Relaxed structures: amorphous SiO2/HfO2 with an oxide layer of 50% Pr and 50% V

Each slab has the added oxide between SiO2 below and HfO2 above. Learned potentials melted, quenched and relaxed it. DFT then relaxed only its middle, for up to 12 steps.

A slab (Hf24O112Pr4Si24V4), relaxed in r2SCAN:
168
Lattice="10.5 0 0 0 10.5 0 0 0 30" pbc="T T F"
O 4.05 3.231 5.396
O 6.595 4.036 5.468
O 1.349 4.02 5.648
O 7.47 6.649 5.659
O 6.12 1.372 5.805
O 5.039 7.69 5.814
O 3.249 5.728 5.879
Si 5.555 2.891 5.981
O 6.96 9.418 6.016
Si 2.902 4.169 6.128
O 9.084 4.483 6.067
Si 7.578 5.099 6.233
Si 6.583 7.89 6.295
O 8.576 0.774 6.487
Si 0.034 3.964 6.633
Si 3.808 7.034 6.643
Si 7.029 0.372 6.742
O 2.605 8.134 6.752
O 0.008 2.388 7.021
O 0.534 10.145 6.985
Si 9.966 0.881 7.297
O 5.448 2.96 7.587
Si 1.488 8.949 7.638
O 2.979 3.756 7.72
O 0.316 5.029 7.824
O 6.995 5.216 7.768
O 6.71 7.757 7.92
O 4.504 6.445 8.017
O 0.514 7.755 8.194
O 6.599 0.377 8.366
Si 4.164 3.02 8.544
Si 6.077 6.374 8.486
O 2.411 9.719 8.724
O 9.461 0.794 8.827
Si 0.559 6.25 8.835
O 3.743 1.508 8.952
O 2.006 5.902 9.416
Si 2.738 0.399 9.735
O 4.162 4.197 9.812
Si 6.753 0.871 9.896
O 1.423 1.307 9.939
O 9.857 6.317 9.874
O 7.175 2.425 10.036
O 6.323 6.302 10.049
Si 10.326 1.151 10.261
Si 3.247 5.477 10.347
O 9.768 2.658 10.55
O 3.864 7.008 10.668
O 5.379 0.494 10.787
O 2.99 9.83 11.019
O 7.642 10.466 10.991
Si 8.287 3.043 11.095
O 8.243 4.648 11.09
Si 9.219 5.904 11.271
Si 6.641 6.994 11.459
O 6.062 8.48 11.543
O 10.217 0.266 11.586
Si 3.223 8.242 11.554
O 2.553 5.068 11.789
O 8.234 7.094 11.771
Si 6.244 10.05 11.839
O 1.733 7.586 12.042
O 10.429 5.646 12.306
Si 1.48 6.029 12.539
O 8.035 2.51 12.574
O 6.005 5.982 12.559
O 3.901 8.528 12.96
Pr 8.833 0.651 13.39
O 6.397 10.494 13.376
O 4.777 3.932 14.063
V 5.699 5.283 14.115
Pr 2.227 9.534 14.113
O 1.647 5.771 14.158
O 0.464 1.287 14.429
O 0.614 8.116 14.801
O 4.71 6.392 14.948
O 3.015 1.424 15.042
O 7.133 4.902 15.107
Si 0.72 6.621 15.276
Pr 5.418 1.021 15.438
O 9.715 5.964 15.493
O 4.06 9.399 15.504
O 7.37 7.468 15.632
O 8.058 1.513 15.659
V 1.467 1.464 15.756
Pr 3.308 4.521 16.045
V 8.082 6.036 16.085
Hf 5.357 8.163 16.211
O 1.425 3.056 16.503
O 1.294 10.366 16.451
O 1.573 6.285 16.605
O 6.403 9.793 16.628
O 5.129 3.153 16.729
Si 8.529 1.925 17.116
O 5.496 6.262 17.253
O 8.058 3.384 17.701
O 9.991 1.572 17.778
O 8.026 5.882 17.801
O 10.245 8.136 18.25
O 4.872 8.374 18.216
O 4.964 1.057 18.263
O 7.563 1.081 18.26
O 10.467 4.749 18.343
O 2.243 8.273 18.349
Hf 6.088 2.864 18.45
O 2.694 4.607 18.359
Hf 1.011 9.865 18.446
O 2.077 1.23 18.49
Hf 1.084 3.075 18.644
Hf 1.002 6.509 18.623
O 7.249 8.108 18.626
Hf 6.19 9.962 18.715
V 6.119 6.619 18.8
O 5.814 4.774 19.086
Hf 8.813 4.685 19.631
Hf 8.896 8.139 19.826
O 9.987 10.079 19.805
Hf 3.569 1.175 19.86
Hf 8.876 1.281 19.933
Hf 3.545 8.307 19.872
O 4.73 2.846 20.025
O 10.054 2.933 20.031
Hf 3.871 4.701 19.98
O 9.985 6.423 20.085
O 4.831 6.664 20.063
O 4.737 9.956 20.194
O 7.506 2.938 20.269
O 2.271 3.031 20.343
O 7.495 6.34 20.271
O 2.294 6.462 20.267
O 2.183 9.933 20.286
O 7.507 10.03 20.32
O 3.392 1.213 21.973
O 8.641 1.214 21.966
O 3.39 4.709 21.974
O 8.639 4.711 21.968
O 3.387 8.207 21.967
O 8.637 8.209 21.962
O 0.862 1.212 22.167
O 6.109 1.208 22.163
O 0.859 4.71 22.168
O 6.109 4.708 22.166
O 0.856 8.21 22.156
O 6.107 8.209 22.156
Hf 7.223 6.46 22.445
Hf 1.973 9.959 22.449
Hf 7.223 9.959 22.443
Hf 1.976 2.962 22.458
Hf 7.225 2.959 22.451
Hf 1.973 6.462 22.451
Hf 9.884 8.209 23.548
Hf 4.638 1.206 23.558
Hf 9.887 1.209 23.554
Hf 4.637 4.708 23.559
Hf 9.884 4.71 23.556
Hf 4.636 8.207 23.551
O 3.339 2.962 23.937
O 8.588 2.962 23.928
O 3.338 6.463 23.929
O 8.586 6.465 23.924
O 3.339 9.958 23.923
O 8.588 9.96 23.919
O 0.53 2.96 23.981
O 5.782 2.956 23.977
O 0.529 6.463 23.975
O 5.781 6.46 23.973
O 0.531 9.957 23.973
O 5.783 9.955 23.973

A slab (Hf24O112Pr4Si24V4), relaxed in r2SCAN:
168
Lattice="10.5 0 0 0 10.5 0 0 0 30" pbc="T T F"
O 5.556 5.339 5.495
O 2.915 6.08 5.522
O 3.831 10.454 5.534
O 4.749 7.971 5.615
O 6.627 9.704 5.638
O 1.243 9.675 5.769
O 7.293 3.114 6.047
Si 4.431 6.442 6
O 9.223 9.119 6.037
Si 5.069 9.499 6.074
O 1.045 4.351 6.156
O 0.517 7.113 6.154
Si 2.395 0.167 6.332
O 1.891 1.73 6.387
Si 1.555 5.878 6.411
O 9.864 2.401 6.458
Si 6.113 4.17 6.493
Si 0.204 8.68 6.545
Si 7.862 9.688 6.715
Si 0.844 2.901 6.892
Si 8.362 2.306 7.024
O 4.822 3.277 6.966
O 8.015 0.734 7.204
O 4.457 6.346 7.614
O 5.171 9.845 7.673
O 6.718 4.893 7.832
O 2.683 10.059 7.819
O 7.599 8.615 7.93
O 1.917 5.953 7.992
O 0.293 8.938 8.152
Si 4.509 2.993 8.545
O 8.348 3.036 8.495
O 0.941 3.118 8.505
O 3.85 1.557 8.744
Si 3.371 5.82 8.677
Si 4.021 10.445 8.655
Si 7.117 3.914 9.076
O 3.652 4.265 9.095
O 5.883 2.912 9.401
Si 7.81 8.487 9.53
Si 0.29 8.84 9.717
O 3.662 6.749 9.988
O 7.119 7.122 10.032
O 3.856 9.493 9.964
Si 0.753 3.124 10.11
O 1.5 7.904 10.129
O 9.329 8.295 10.062
O 7.246 9.779 10.321
O 0.578 10.28 10.332
O 7.345 4.635 10.527
Si 3.044 8.165 10.517
O 10.104 2.102 10.628
O 0.278 4.569 10.656
O 2.141 2.65 10.851
Si 7.538 6.118 11.226
Si 10.433 0.741 11.446
O 9.059 6.199 11.774
Si 7.574 10.189 11.878
O 9.12 0.121 12.079
Si 10.261 5.135 12.1
O 2.973 8.384 12.092
O 6.614 0.855 12.302
Si 2.216 2.116 12.402
O 6.516 6.463 12.467
O 1.077 0.962 12.568
O 7.471 8.869 12.826
O 1.055 5.738 12.867
O 3.645 1.67 12.972
O 9.473 3.998 13.013
Pr 5.769 2.708 13.07
O 1.716 3.303 13.39
Si 6.489 7.771 13.472
Si 3.427 8.171 13.602
O 5.029 8.544 13.588
O 4.025 4.254 13.745
V 2.474 4.977 13.827
O 3.282 6.611 14.002
O 7.001 4.46 14.312
V 8.672 4.157 14.599
O 2.665 9.112 14.664
O 6.767 7.513 15.033
O 5.68 1.711 15.224
O 8.618 2.657 15.352
O 2.033 4.679 15.433
O 9.556 5.393 15.387
Pr 3.164 2.196 15.501
Pr 5.822 9.733 15.973
Pr 5.535 5.657 16.072
O 1.456 7.53 16.445
O 3.643 0.134 16.465
O 4.145 7.822 16.489
V 2.7 8.656 16.482
O 4.285 3.79 16.58
Hf 6.951 2.338 16.725
Hf 0.7 5.507 16.719
O 7.644 0.415 16.922
O 7.315 4.318 17.083
O 10.395 3.923 17.513
O 2.213 5.341 18.12
O 0.098 1.333 18.213
O 2.678 2.196 18.172
O 2.417 9.33 18.182
O 5.272 9.645 18.236
O 5.428 2.091 18.275
O 5.016 5.583 18.337
O 10.194 6.247 18.413
O 10.167 8.989 18.362
Hf 8.925 0.373 18.608
Hf 3.707 0.456 18.58
O 8.117 2.347 18.556
Hf 3.707 3.982 18.563
Hf 8.771 4.359 18.622
O 7.776 8.807 18.845
O 7.807 6.297 18.968
V 9.1 7.658 18.964
Hf 1.051 2.094 19.766
Hf 1.173 5.546 19.938
Hf 1.123 9.246 19.9
Hf 6.469 2.264 20.018
Hf 6.093 5.692 19.969
Hf 6.141 9.368 19.976
O 2.248 0.456 20.099
O 7.457 0.483 20.108
O 2.235 3.847 20.131
O 7.392 4.078 20.179
O 1.812 7.421 20.168
O 10.137 4.045 20.274
O 10.151 0.367 20.438
O 4.883 0.507 20.4
O 4.882 3.924 20.353
O 5.322 7.528 20.425
O 9.709 7.662 20.496
O 0.788 2.226 22.08
O 6.038 2.226 22.078
O 0.789 5.726 22.082
O 6.039 5.727 22.08
O 0.792 9.221 22.085
O 6.04 9.224 22.081
O 3.511 2.234 22.274
O 8.761 2.225 22.272
O 3.51 5.736 22.276
O 8.762 5.729 22.276
O 3.511 9.231 22.276
O 8.763 9.225 22.275
Hf 4.627 0.482 22.562
Hf 9.877 0.476 22.563
Hf 4.626 3.984 22.562
Hf 9.877 3.977 22.563
Hf 4.629 7.483 22.564
Hf 9.88 7.477 22.567
Hf 2.041 2.232 23.664
Hf 7.289 2.225 23.663
Hf 2.041 5.732 23.668
Hf 7.292 5.726 23.665
Hf 2.044 9.23 23.669
Hf 7.292 9.225 23.665
O 0.746 0.482 24.038
O 5.994 0.48 24.037
O 0.745 3.982 24.038
O 5.995 3.98 24.036
O 0.75 7.477 24.043
O 5.999 7.478 24.038
O 3.187 0.483 24.087
O 8.437 0.476 24.087
O 3.187 3.984 24.088
O 8.436 3.974 24.086
O 3.193 7.484 24.095
O 8.441 7.478 24.093

A slab (Hf24O112Pr4Si24V4), relaxed in r2SCAN:
168
Lattice="10.5 0 0 0 10.5 0 0 0 29" pbc="T T F"
O 7.792 6.409 5.026
O 9.318 0.576 5.14
O 5.131 6.697 5.134
O 4.4 3.028 5.216
O 6.5 4.325 5.179
O 0.735 9.336 5.164
O 9.634 3.344 5.31
O 1.735 3.892 5.402
O 2.828 7.731 5.423
O 7.236 1.981 5.465
O 10.344 5.91 5.517
Si 6.416 5.857 5.601
Si 8.843 1.992 5.8
Si 5.953 2.95 5.781
O 9.013 8.357 5.78
Si 0.259 4.372 5.921
Si 9.833 9.723 5.876
Si 9.035 6.769 5.982
Si 2.049 9.017 6.021
Si 3.193 3.701 6.13
O 2.794 10.474 6.129
Si 3.943 6.858 6.237
O 3.531 5.275 6.611
O 6.294 5.914 7.23
O 3.059 2.506 7.252
O 9.304 1.963 7.369
O 5.747 2.725 7.37
Si 2.815 0.906 7.481
O 0.318 4.396 7.548
O 4.352 7.884 7.473
O 1.593 8.544 7.504
O 9.842 10.011 7.476
O 8.743 6.346 7.554
Si 10.226 0.905 8.203
O 1.346 0.961 8.172
Si 7.461 5.685 8.332
O 3.918 0.04 8.367
O 7.516 4.09 8.649
Si 4.282 8.943 8.747
Si 6.448 2.888 8.814
O 1.359 6.475 8.934
Si 0.79 4.996 8.952
Si 1.571 8.062 9.028
O 7.24 1.567 9.281
O 2.003 4.038 9.441
O 5.686 8.794 9.56
O 9.743 0.972 9.74
O 7.019 6.453 9.67
O 3.02 8.431 9.661
O 0.353 8.761 9.806
O 5.386 3.147 10.024
O 10.099 4.886 10.041
Si 8.374 1.505 10.43
O 3.09 1.805 10.445
Si 6.743 7.869 10.44
O 8.245 8.545 10.454
Si 2.188 3.143 10.738
Si 9.775 8.575 10.992
Si 4.418 2.526 11.146
O 8.688 2.95 11.085
Si 9.905 3.981 11.364
O 0.81 3.071 11.57
O 7.817 0.656 11.665
O 3.408 3.74 11.734
O 10.244 7.266 11.814
O 6.165 7.617 11.921
O 9.939 9.756 12.087
O 5.086 1.705 12.351
O 9.59 4.653 12.753
Si 8.645 10.397 12.852
O 1.555 5.791 13.021
V 0.491 7.007 13.395
O 7.673 9.311 13.476
O 4.692 9.683 13.525
V 4.434 0.8 13.787
O 9.321 0.919 13.896
O 2.829 1.276 13.921
Hf 6.119 8.115 13.864
Pr 2.441 3.898 14.068
O 1.437 8.261 14.152
Pr 8.946 3.179 14.318
O 9.685 6.928 14.517
O 4.405 4.471 14.741
O 6.826 6.338 14.706
O 4.447 7.346 14.971
O 5.34 1.269 15.191
O 6.822 3.566 15.226
Pr 0.735 0.171 15.305
O 0.569 2.802 15.271
O 1.663 5.667 15.671
Hf 2.544 7.545 15.899
O 7.003 8.689 15.863
Hf 5.206 5.702 15.958
Hf 8.389 6.458 15.989
O 2.958 9.752 16.011
O 9.241 4.697 16.089
V 6.035 2.558 16.261
O 9.144 10.445 16.51
Hf 0.708 4.223 16.78
O 1.073 8.205 17.042
O 5.085 3.591 17.147
V 8 9.35 17.074
O 2.519 3.465 17.215
O 3.747 6.477 17.328
O 7.255 2.043 17.381
O 6.829 6.021 17.383
O 8.921 7.842 17.428
O 1.418 0.628 17.547
Si 2.91 10.399 17.512
O 4.008 1.062 17.932
O 0.167 5.757 18.189
O 7.047 9.851 18.384
O 0.065 3.121 18.497
O 3.243 9.252 18.603
Hf 3.557 3.016 18.807
Hf 0.209 7.889 18.772
O 10.279 9.727 19.2
Hf 0.317 1.101 19.279
Hf 7.313 2.646 19.285
O 4.815 4.618 19.329
O 8.097 4.435 19.401
Hf 3.643 6.202 19.355
Hf 7.216 6.21 19.366
O 2.24 4.559 19.644
Pr 5.06 10.066 19.632
Hf 0.291 4.662 19.765
O 2.052 1.885 19.949
O 5.494 2.006 19.897
O 8.92 7.102 19.916
O 1.827 7.194 19.913
O 5.434 7.272 19.882
O 8.93 1.79 19.959
O 0.197 0.628 21.577
O 3.694 0.63 21.577
O 7.195 0.63 21.578
O 0.197 5.88 21.569
O 3.697 5.881 21.569
O 7.198 5.881 21.57
O 0.197 3.155 21.767
O 3.694 3.155 21.764
O 7.196 3.157 21.766
O 0.196 8.407 21.766
O 3.702 8.409 21.766
O 7.2 8.41 21.763
Hf 1.949 7.293 22.049
Hf 5.45 7.293 22.05
Hf 1.945 2.038 22.059
Hf 5.444 2.041 22.056
Hf 8.945 2.041 22.058
Hf 8.947 7.292 22.052
Hf 0.198 4.628 23.154
Hf 3.696 4.628 23.152
Hf 7.197 4.629 23.154
Hf 0.197 9.876 23.16
Hf 3.699 9.876 23.159
Hf 7.199 9.876 23.16
O 1.944 0.669 23.535
O 5.442 0.673 23.532
O 8.949 0.671 23.532
O 1.945 5.921 23.522
O 5.447 5.924 23.524
O 8.949 5.922 23.526
O 1.947 3.479 23.584
O 5.444 3.483 23.578
O 8.946 3.481 23.581
O 1.95 8.726 23.579
O 5.452 8.729 23.581
O 8.945 8.727 23.584

A slab (Hf24O112Pr4Si24V4), relaxed in r2SCAN:
168
Lattice="10.5 0 0 0 10.5 0 0 0 30" pbc="T T F"
O 3.676 7.601 5.392
O 3.082 10.198 5.525
O 5.307 5.463 5.607
O 2.122 2.226 5.688
O 2.661 4.949 5.682
O 0.123 4.007 5.883
O 5.762 9.239 5.898
Si 3.829 6.07 5.989
O 0.396 0.261 6.116
O 7.866 4.524 6.141
O 7.292 7.121 6.132
Si 4.127 9.036 6.071
O 8.884 2.026 6.241
Si 1.704 3.715 6.245
O 8.358 9.813 6.195
Si 1.979 0.696 6.264
Si 6.698 5.622 6.488
Si 9.169 3.607 6.566
Si 7.172 8.71 6.564
Si 9.377 0.523 6.694
O 3.804 6.419 7.572
O 4.008 9.13 7.687
O 1.901 3.538 7.848
O 2.336 0.606 7.859
O 6.119 5.39 8.04
O 9.402 3.874 8.151
O 7.287 8.563 8.198
O 9.405 0.626 8.321
O 8.967 6.445 8.435
Si 3.455 10.267 8.683
Si 4.685 5.792 8.763
Si 9.754 5.168 9.056
O 0.86 5.498 9.108
Si 8.414 7.812 9.109
O 4.608 0.813 9.206
O 9.744 8.657 9.341
Si 1.422 3.887 9.355
Si 10.018 1.289 9.739
O 0.531 2.57 9.672
O 2.942 9.535 10.034
O 4.684 3.131 10.317
O 4.371 5.68 10.259
O 0.333 0.114 10.524
O 9.113 4.924 10.471
O 7.606 7.492 10.491
Si 4.916 1.549 10.631
O 8.799 1.757 10.64
O 2.385 4.076 10.605
Si 10.361 9.089 10.781
Si 3.888 4.273 11.132
O 6.387 1.501 11.217
O 0.896 7.98 11.28
Si 3.433 9.766 11.599
O 3.875 0.847 11.674
O 4.751 8.826 11.823
Si 7.795 1.989 11.899
O 9.17 8.973 11.879
Si 8.114 7.753 12.027
Si 8.977 4.783 12.065
O 7.876 3.606 12.268
O 10.469 4.392 12.54
O 4.214 4.399 12.648
O 8.544 6.285 12.616
O 2.352 9.389 12.734
O 2.517 6.722 12.843
Si 1.49 7.943 12.835
O 7.077 8.445 13.055
O 8.021 1.128 13.198
Si 5.444 8.355 13.226
O 5.138 6.898 13.712
O 0.386 7.918 13.997
Si 0.479 4.02 14.053
Hf 3.576 5.658 14.139
O 5.188 9.583 14.293
O 0.203 2.489 14.449
O 1.941 4.519 14.415
O 9.728 4.722 14.943
Pr 7.416 0.175 15.14
O 2.823 0.859 15.124
O 3.124 7.286 15.432
V 4.222 0.034 15.51
Pr 9.495 7.117 15.728
O 5.385 1.174 15.978
O 9.158 1.4 16.032
V 9.443 3.163 15.991
O 4.675 5.074 16.041
O 7.274 6.21 16.031
Pr 0.934 0.898 16.464
O 0.982 6.194 16.596
O 8.128 8.937 16.557
V 2.02 7.452 16.664
O 0.95 8.86 16.743
O 8.065 3.656 16.801
O 3.934 9.517 16.807
O 0.365 3.3 16.898
V 5.908 5.955 16.895
O 5.456 7.401 17.66
Pr 4.258 3.193 17.962
O 2.173 2.002 18.246
O 6.187 4.958 18.396
O 2.594 7.447 18.365
O 6.328 2.235 18.507
O 9.647 7.58 18.483
Hf 8.021 8.942 18.591
O 9.744 10.151 18.587
O 2.502 4.675 18.662
O 9.583 4.839 18.747
O 6.119 9.891 18.65
O 9.545 2.307 18.752
Hf 4.315 8.895 18.821
O 2.507 9.949 18.806
Hf 0.783 3.53 18.984
Hf 7.884 3.451 18.966
Hf 0.791 8.792 19.023
O 7.584 7.317 19.839
O 4.273 1.986 19.998
Hf 6.098 0.932 20.091
Hf 2.628 6.025 20.12
Hf 9.526 6.227 20.099
O 4.385 7.331 20.13
Hf 9.563 0.949 20.22
Hf 2.564 0.961 20.151
Hf 5.995 6.066 20.21
O 0.882 7.281 20.327
O 0.881 2.106 20.471
O 7.798 2.083 20.527
O 7.925 10.037 20.494
O 0.83 4.822 20.633
O 4.354 4.838 20.615
O 7.75 4.83 20.594
O 0.751 10.037 20.649
O 4.358 10.031 20.583
O 2.575 0.702 22.267
O 6.075 0.705 22.262
O 9.566 0.704 22.264
O 2.577 5.954 22.272
O 6.079 5.956 22.273
O 9.568 5.955 22.275
O 2.579 3.425 22.46
O 6.076 3.428 22.466
O 9.574 3.428 22.463
O 2.578 8.675 22.463
O 6.081 8.674 22.466
O 9.577 8.674 22.463
Hf 0.827 9.789 22.749
Hf 4.33 9.789 22.747
Hf 7.827 9.79 22.747
Hf 0.828 4.541 22.752
Hf 4.328 4.541 22.754
Hf 7.826 4.545 22.757
Hf 9.574 1.954 23.849
Hf 2.577 1.952 23.85
Hf 6.076 1.95 23.85
Hf 2.579 7.204 23.855
Hf 6.079 7.203 23.86
Hf 9.577 7.205 23.859
O 0.82 0.657 24.22
O 4.329 0.654 24.22
O 7.822 0.657 24.221
O 0.829 5.907 24.227
O 4.328 5.907 24.229
O 7.825 5.908 24.237
O 0.828 3.098 24.273
O 4.325 3.097 24.279
O 7.825 3.099 24.28
O 4.328 8.349 24.277
O 0.828 8.35 24.278
O 7.83 8.352 24.282

A slab (Hf24O112Pr4Si24V4), relaxed in r2SCAN:
168
Lattice="10.5 0 0 0 10.5 0 0 0 30" pbc="T T F"
O 2.317 4.683 5.319
O 4.77 3.497 5.512
O 10.159 4.002 5.481
O 4.715 6.122 5.59
O 7.372 3.883 5.871
Si 3.841 4.795 5.911
O 1.594 2.268 6.093
Si 1.159 3.825 6.108
O 6.919 7.622 6.123
O 6.469 1.469 6.345
Si 6.066 3.047 6.395
Si 8.874 3.632 6.433
O 2.811 0.039 6.465
O 8.157 9.908 6.466
Si 5.41 7.195 6.599
O 8.982 2.022 6.726
O 4.389 8.449 6.668
O 9.612 7.793 6.88
Si 7.846 0.887 7.022
Si 8.081 8.376 7.007
Si 2.26 1.358 7.242
Si 3.17 9.232 7.358
O 3.602 4.779 7.51
O 1.856 8.238 7.525
O 1.033 4.197 7.694
O 8.996 4.578 7.756
O 5.712 3.369 7.967
Si 0.318 7.854 8.001
O 3.384 2.216 8.054
O 5.585 6.609 8.115
O 1.217 0.791 8.344
Si 4.162 3.597 8.453
O 7.768 0.681 8.608
Si 10.361 4.846 8.608
O 7.567 8.204 8.566
O 3.718 9.927 8.735
O 0.245 6.421 8.774
O 10.392 9.069 8.977
Si 6.371 7.371 9.312
Si 0.376 0.049 9.518
O 5.642 0.643 9.978
O 4.076 3.995 10
Si 4.692 9.855 10.005
Si 7.244 0.903 10.076
O 9.801 1.063 10.092
O 10.3 4.209 10.059
O 5.46 8.463 10.07
O 6.674 6.322 10.51
O 7.344 2.479 10.56
O 1.333 10.285 10.851
O 2.776 1.989 10.989
O 7.759 10.489 11.333
Si 3.659 3.313 11.41
O 3.827 9.968 11.381
Si 2.573 0.495 11.554
Pr 9.885 2.747 11.584
Si 6.662 2.95 11.983
O 5.076 2.809 12.102
Si 6.769 5.993 12.093
O 7.245 4.427 12.201
O 2.848 4.237 12.393
O 8.018 6.841 12.685
Si 7.407 0.321 12.889
O 7.512 1.987 13.008
O 5.438 6.071 13.028
O 10.066 4.649 13.063
O 2.631 0.608 13.174
O 5.904 10.421 13.175
O 0.855 2.366 13.677
V 9.24 5.99 13.691
O 8.516 10.197 13.887
O 4.45 8.127 14.145
Hf 4.212 10.022 14.071
Pr 1.692 4.752 14.26
O 0.038 6.903 14.273
Si 4.835 6.598 14.477
V 1.711 1.452 14.819
O 8.492 5.572 15.114
O 3.521 5.952 15.191
O 2.384 10.271 15.315
O 2.894 2.494 15.527
Si 8.382 10.131 15.527
O 6.018 6.337 15.608
O 4.963 0.373 15.684
O 7.129 9.089 15.827
O 0.57 1.257 16.114
O 8.114 1.053 16.158
O 9.719 9.404 16.184
O 0.496 4.647 16.34
Pr 9.691 7.009 16.564
O 1.52 7.92 16.649
O 4.384 8.526 16.887
Hf 1.177 9.86 16.899
V 5.823 9.448 17.02
Hf 4.079 1.526 17.13
V 6.336 5.769 17.258
Hf 3.138 6.935 17.478
O 6.305 4.112 17.556
O 2.785 0.33 17.949
Pr 9.343 1.761 17.897
Si 0.947 4.709 17.873
O 5.686 0.534 17.983
O 2.566 4.879 18.079
O 5.044 6.301 18.14
O 7.78 6.404 18.064
O 6.519 8.764 18.346
O 0.333 6.14 18.37
O 4.282 2.692 18.708
O 0.445 10.436 18.765
O 0.449 3.514 18.86
O 2.488 7.588 19.135
O 8.17 3.301 19.24
O 8.254 0.179 19.27
Hf 6.081 3.56 19.665
O 9.581 8.148 19.815
Hf 6.272 10.356 19.909
O 4.37 9.901 20.049
Hf 2.555 10.434 20.036
Hf 2.89 3.72 20.062
Hf 7.977 6.912 20.177
Hf 0.813 7.014 20.177
O 4.545 4.543 20.417
Hf 9.731 10.223 20.457
O 2.242 1.808 20.618
Hf 9.519 3.657 20.581
O 9.612 5.686 20.582
O 9.98 1.699 20.685
O 6.357 1.788 20.664
O 6.977 5.215 20.678
O 1.64 5.197 20.751
O 7.017 8.662 20.799
O 1.248 9.021 20.814
O 2.983 0.015 22.362
O 8.235 0.008 22.37
O 2.981 3.516 22.366
O 8.232 3.513 22.369
O 2.977 7.024 22.364
O 8.229 7.012 22.368
O 0.458 0.015 22.557
O 5.709 0.014 22.563
O 0.456 3.517 22.558
O 5.709 3.515 22.563
O 0.453 7.017 22.558
O 5.704 7.015 22.56
Hf 1.574 1.766 22.847
Hf 1.57 5.268 22.849
Hf 1.573 8.766 22.846
Hf 6.824 1.764 22.856
Hf 6.821 5.266 22.854
Hf 6.822 8.764 22.853
Hf 4.237 0.013 23.948
Hf 9.492 0.012 23.949
Hf 4.234 7.016 23.948
Hf 4.237 3.514 23.95
Hf 9.489 3.513 23.951
Hf 9.487 7.014 23.95
O 2.945 1.767 24.319
O 8.198 1.766 24.325
O 2.941 5.27 24.319
O 8.195 5.266 24.324
O 2.944 8.771 24.32
O 8.195 8.764 24.326
O 0.138 1.763 24.371
O 5.385 1.764 24.376
O 0.135 5.265 24.373
O 5.382 5.265 24.376
O 0.137 8.765 24.373
O 5.385 8.762 24.376
